Relaxed point defects in Ga4SbAs3 (P-43m)

Each is one defect in a periodic cell, named by the atoms that it adds and removes. Nearby atoms may have rearranged, and its site needn't be the most stable one. Unless it was free, the lattice is the bulk crystal's, which may come from another functional.

One interstitial P atom (As18Ga24PSb6, charge +1), loosely relaxed in HSE06:
49
Lattice="-5.7645 -5.7645 5.7645 -5.7645 5.7645 5.7645 -5.7645 0 -11.5289" pbc="T T T"
Ga -7.142 1.395 -7.493
As -8.762 2.689 -6.206
As -8.601 -2.874 -5.821
Sb -5.812 0.053 -5.75
Ga -9.941 -4.322 -4.348
Ga -7.29 -1.461 -4.291
Ga -12.981 -1.438 -4.298
Ga -10.007 1.538 -4.343
As -11.46 -2.881 -3.005
As -11.473 2.997 -3.005
As -5.825 -2.828 -2.855
As -8.665 0.039 -2.909
As -2.91 0.045 -2.888
As -5.699 2.835 -2.687
Ga -10.012 -1.533 -1.559
Ga -12.954 1.6 -1.622
Ga -4.286 -1.455 -1.517
Ga -7.328 1.464 -1.411
Ga -10.1 4.307 -1.443
Ga -7.221 -4.062 -1.252
Sb -11.566 -0.019 -0.155
Sb -5.781 -0.012 0.002
As -8.801 2.822 0.022
As -8.683 -2.731 0.127
P -13.871 -1.002 0.216
Ga -4.28 1.487 1.443
Ga -7.383 4.273 1.439
Ga -10.063 -4.231 1.487
Ga -7.254 -1.394 1.584
Ga -10.169 1.437 1.598
Ga -12.912 -1.246 2.23
As -5.896 2.841 2.731
As -2.885 -0.048 2.782
As -5.762 -2.853 2.88
As -8.7 0.019 2.95
As -14.453 0.275 3.228
Ga -4.423 4.261 4.021
Ga -7.227 -4.257 4.262
Ga -4.258 -1.478 4.256
Ga -7.277 1.516 4.265
Ga -10.001 -1.476 4.405
Sb -5.743 0.04 5.721
As -8.679 2.89 5.715
As -8.592 -2.887 5.799
Sb -11.567 0.009 5.813
Ga -7.266 4.296 7.125
Ga -10.045 1.514 7.243
As -8.625 0.038 8.601
Sb -11.478 -0.012 11.457

One interstitial P atom (As18Ga24PSb6, atomic moments summing to 0.5 μB), loosely relaxed in HSE06:
49
Lattice="-5.7645 -5.7645 5.7645 -5.7645 5.7645 5.7645 -5.7645 0 -11.5289" pbc="T T T"
Ga -7.201 1.416 -7.416
As -8.629 -2.67 -5.91
As -8.646 2.697 -5.947
Sb -5.682 0.071 -5.812
Ga -10.045 -3.885 -4.33
Ga -7.192 -1.406 -4.312
Ga -10.035 1.467 -4.298
Ga -12.942 4.266 -4.292
As -8.858 4.849 -3.138
As -11.591 -2.72 -2.87
As -8.638 0.013 -2.893
As -2.746 0.053 -2.852
As -11.595 2.759 -2.867
As -5.692 2.775 -2.866
As -5.659 -2.694 -2.835
Ga -15.792 -1.482 -1.488
Ga -4.168 -1.353 -1.464
Ga -13.134 1.457 -1.482
Ga -7.253 1.464 -1.474
Ga -7.23 -3.914 -1.351
Ga -10.096 -1.353 -1.438
Ga -10.183 4.007 -1.309
Sb -5.745 0.031 0.029
As -8.695 -2.695 0.115
Sb -11.637 0.047 0.09
Sb -17.145 0.055 0.104
As -8.631 2.789 0.098
Ga -12.882 -1.882 1.264
Ga -4.264 1.573 1.444
Ga -9.924 -4.295 1.513
Ga -7.228 4.3 1.473
Ga -7.244 -1.387 1.571
Ga -10.092 1.489 1.597
P -13.832 1.127 2.407
As -2.849 0.031 2.724
As -5.742 -2.824 2.88
As -8.656 0.049 2.949
As -5.757 2.918 2.878
Ga -4.256 -1.344 4.15
Ga -7.134 -4.243 4.339
Ga -10.061 -1.459 4.261
Ga -7.253 1.551 4.285
As -8.636 -2.832 5.731
Sb -5.77 0.029 5.722
Sb -11.6 0.063 5.687
As -8.62 2.933 5.763
Ga -7.302 -1.398 7.22
Ga -10.086 1.533 7.2
As -8.731 0.028 8.607

One interstitial P atom (As18Ga24PSb6, charge -1), relaxed in HSE06:
49
Lattice="-5.7645 -5.7645 5.7645 -5.7645 5.7645 5.7645 -5.7645 0 -11.5289" pbc="T T T"
Ga -7.183 1.413 -7.412
As -8.63 -2.632 -5.929
As -8.597 2.694 -5.926
Sb -5.648 0.032 -5.843
Sb -11.348 -5.682 -5.618
Ga -10.051 -3.786 -4.316
Ga -7.182 -1.394 -4.318
Ga -10.035 1.485 -4.294
Ga -12.904 4.25 -4.283
As -9.116 4.809 -3.385
As -11.62 -2.669 -2.857
As -8.641 0.017 -2.885
As -2.722 0.063 -2.864
As -5.668 -2.695 -2.828
As -11.589 2.741 -2.82
As -5.649 2.734 -2.844
Ga -4.154 -1.35 -1.485
Ga -13.146 1.449 -1.462
Ga -7.246 1.457 -1.459
Ga -7.264 -3.965 -1.417
Ga -15.776 -1.484 -1.44
Ga -10.114 -1.323 -1.404
Ga -10.049 4.021 -1.36
Sb -5.726 0.022 0.032
As -8.68 -2.71 0.09
Sb -11.684 0.03 0.147
As -8.618 2.771 0.129
Ga -12.917 -1.881 1.417
Ga -4.251 1.586 1.439
Ga -9.915 -4.307 1.487
Ga -7.205 4.288 1.484
Ga -7.247 -1.402 1.56
Ga -10.106 1.488 1.599
P -13.939 1.074 2.399
As -2.829 0.043 2.702
As -5.746 -2.82 2.877
As -8.655 0.043 2.944
As -5.737 2.921 2.897
Ga -4.244 -1.322 4.121
Ga -10.052 -1.464 4.266
Ga -7.25 1.543 4.282
Ga -7.11 -4.265 4.354
As -8.62 -2.827 5.724
Sb -5.759 0.026 5.721
Sb -11.603 0.066 5.675
As -8.609 2.942 5.756
Ga -7.323 -1.371 7.227
Ga -10.093 1.545 7.189
As -8.759 0.036 8.618

One interstitial P atom (As18Ga24PSb6, charge -3), relaxed in HSE06:
49
Lattice="-5.7645 -5.7645 5.7645 -5.7645 5.7645 5.7645 -5.7645 0 -11.5289" pbc="T T T"
Ga -7.191 1.401 -7.242
As -8.677 -2.546 -6.253
As -8.59 2.827 -5.79
Sb -11.341 -5.658 -5.71
Sb -5.869 -0.227 -5.644
Ga -9.926 -3.823 -4.483
Ga -9.984 1.419 -4.306
Ga -4.337 1.417 -4.308
Ga -12.787 4.306 -4.196
P -7.781 -3.706 -3.761
Ga -7.049 -1.555 -3.719
As -11.569 -2.827 -2.884
As -2.713 0.137 -2.923
As -5.795 2.823 -2.9
As -11.549 2.667 -2.849
As -8.68 0.022 -2.734
Ga -7.715 -4.494 -1.621
Ga -13.243 1.451 -1.563
Ga -15.77 -1.507 -1.484
Ga -10.241 -1.369 -1.358
Ga -3.888 -1.311 -1.397
Ga -7.252 1.505 -1.415
Ga -10.147 3.88 -1.256
As -8.804 -2.905 -0.045
Sb -5.693 -0.017 -0.02
Sb -11.744 0.142 0.184
As -8.597 2.755 0.208
Ga -7.324 -1.53 1.344
Ga -4.255 1.583 1.401
Ga -7.172 4.326 1.462
Ga -13.164 -1.513 1.638
Ga -10.083 1.533 1.7
As -5.808 -2.858 2.68
As -2.812 0.124 2.71
As -8.612 -0.051 2.862
As -5.744 2.896 2.886
As -14.856 -0.445 2.998
As -11.125 2.955 3.365
Ga -4.337 -1.373 3.867
Ga -10.056 -1.506 4.195
Ga -7.097 -4.225 4.257
Ga -7.224 1.468 4.276
Sb -11.603 0.056 5.567
As -8.622 -2.858 5.659
Sb -5.695 -0.062 5.675
As -8.437 2.95 5.845
Ga -10.056 1.516 7.085
Ga -7.262 -1.495 7.188
As -8.738 -0.057 8.502

One interstitial P atom (As18Ga24PSb6, charge +3), loosely relaxed in HSE06:
49
Lattice="-5.7645 -5.7645 5.7645 -5.7645 5.7645 5.7645 -5.7645 0 -11.5289" pbc="T T T"
As -8.641 0.036 -8.634
Ga -7.178 1.516 -7.332
Ga -10.039 -1.444 -7.237
Sb -11.526 -5.756 -5.759
As -8.643 -2.843 -5.768
Sb -5.762 0.057 -5.767
As -8.647 2.928 -5.765
Ga -10.072 -4.159 -4.268
Ga -12.993 -1.466 -4.281
Ga -7.252 -1.447 -4.29
Ga -10.107 1.519 -4.203
As -11.515 -2.799 -2.874
As -5.768 -2.821 -2.9
As -8.648 0.039 -2.898
As -2.853 -0.011 -2.862
As -11.537 2.963 -2.891
As -14.398 0.011 -2.834
As -5.633 2.751 -2.736
Ga -7.191 -4.229 -1.511
Ga -9.994 -1.48 -1.489
Ga -4.274 -1.477 -1.484
Ga -12.977 1.598 -1.499
Ga -10.058 4.3 -1.489
Ga -7.287 1.456 -1.438
As -8.625 -2.885 -0.012
P -14.432 -0.47 0.011
Sb -11.534 0.002 -0.011
Sb -5.764 -0.018 -0.001
As -8.7 2.871 -0.023
Ga -4.242 1.453 1.439
Ga -7.309 4.289 1.437
Ga -9.972 -4.298 1.481
Ga -7.257 -1.472 1.486
Ga -1.527 -1.48 1.486
Ga -10.068 1.525 1.536
Ga -12.769 -1.574 1.715
As -5.895 2.753 2.736
As -14.417 0.007 2.832
As -5.754 -2.816 2.893
As -8.678 -0.008 2.865
Ga -4.517 4.194 4.038
Ga -7.228 -4.227 4.215
Ga -9.986 -1.475 4.328
Ga -7.323 1.469 4.283
As -8.594 -2.895 5.787
Sb -11.531 -0.005 5.765
Sb -5.765 0.063 5.764
As -8.664 2.88 5.779
Ga -10.096 1.53 7.276

One interstitial P atom (As18Ga24PSb6, charge -2, atomic moments summing to 0.6 μB), loosely relaxed in HSE06:
49
Lattice="-5.7645 -5.7645 5.7645 -5.7645 5.7645 5.7645 -5.7645 0 -11.5289" pbc="T T T"
Ga -7.197 1.423 -7.246
As -8.74 -2.627 -6.153
As -8.596 2.826 -5.786
Sb -5.826 -0.154 -5.68
Ga -10.068 -3.908 -4.416
Ga -4.292 1.42 -4.288
Ga -10.01 1.462 -4.288
Ga -12.848 4.293 -4.221
Ga -7.284 -1.603 -4.045
P -7.912 -3.86 -3.749
As -11.603 -2.794 -2.855
As -2.722 0.1 -2.905
As -5.747 2.806 -2.888
As -8.69 0.008 -2.797
As -11.527 2.751 -2.834
As -5.494 -2.773 -2.595
Ga -7.509 -4.353 -1.546
Ga -15.752 -1.505 -1.485
Ga -13.158 1.471 -1.528
Ga -7.237 1.465 -1.453
Ga -10.18 -1.386 -1.382
Ga -3.981 -1.367 -1.443
Ga -10.098 3.969 -1.255
As -8.75 -2.879 -0.005
Sb -5.696 -0.023 -0.023
Sb -17.15 0.054 0.041
Sb -11.695 0.088 0.153
As -8.594 2.733 0.169
Ga -7.282 -1.506 1.404
Ga -4.263 1.578 1.4
Ga -7.192 4.294 1.468
Ga -13.094 -1.566 1.608
Ga -10.076 1.497 1.661
As -2.805 0.132 2.713
As -5.761 -2.838 2.756
As -8.61 -0.038 2.883
As -5.737 2.9 2.885
As -14.715 -0.424 2.968
Ga -4.304 -1.299 3.947
Ga -10.041 -1.501 4.218
Ga -7.108 -4.234 4.269
Ga -7.227 1.483 4.275
Sb -11.569 0.033 5.64
As -8.616 -2.857 5.677
Sb -5.718 -0.023 5.711
As -8.498 2.933 5.815
Ga -10.052 1.519 7.139
Ga -7.278 -1.466 7.202
As -8.711 -0.014 8.551

One interstitial P atom (As18Ga24PSb6, charge +2, atomic moments summing to 0.6 μB), loosely relaxed in HSE06:
49
Lattice="-5.7645 -5.7645 5.7645 -5.7645 5.7645 5.7645 -5.7645 0 -11.5289" pbc="T T T"
Ga -7.168 1.441 -7.426
As -8.754 2.77 -6.071
As -8.628 -2.873 -5.796
Sb -5.8 0.054 -5.755
Ga -10.015 -4.285 -4.343
Ga -7.287 -1.462 -4.296
Ga -12.991 -1.431 -4.301
Ga -10.052 1.53 -4.278
As -11.498 -2.863 -2.972
As -11.516 2.977 -2.96
As -5.818 -2.824 -2.868
As -8.664 0.033 -2.898
As -2.894 0.03 -2.884
As -5.666 2.807 -2.718
Ga -10.006 -1.555 -1.552
Ga -13.004 1.586 -1.589
Ga -4.281 -1.46 -1.512
Ga -7.313 1.462 -1.428
Ga -10.105 4.269 -1.434
Ga -7.213 -4.146 -1.348
Sb -11.519 -0.015 -0.106
Sb -5.77 -0.008 -0.009
As -8.757 2.828 0.015
As -8.652 -2.796 0.069
P -13.965 -0.817 0.119
Ga -1.526 -1.462 1.405
Ga -4.268 1.481 1.442
Ga -10.022 -4.263 1.47
Ga -7.244 -1.425 1.541
Ga -7.346 4.28 1.451
Ga -10.106 1.493 1.613
Ga -12.768 -1.238 2.119
As -5.883 2.817 2.74
As -2.894 -0.015 2.829
As -5.766 -2.853 2.883
As -8.679 0 2.924
As -14.486 0.169 3.111
Ga -4.46 4.27 4.038
Ga -7.236 -4.252 4.257
Ga -4.27 -1.476 4.264
Ga -7.285 1.509 4.27
Ga -9.987 -1.476 4.388
Sb -5.743 0.05 5.727
As -8.677 2.891 5.729
As -8.592 -2.885 5.795
Sb -11.549 0.002 5.799
Ga -10.06 1.529 7.241
As -8.647 0.03 8.605
Sb -11.517 -0.01 11.48
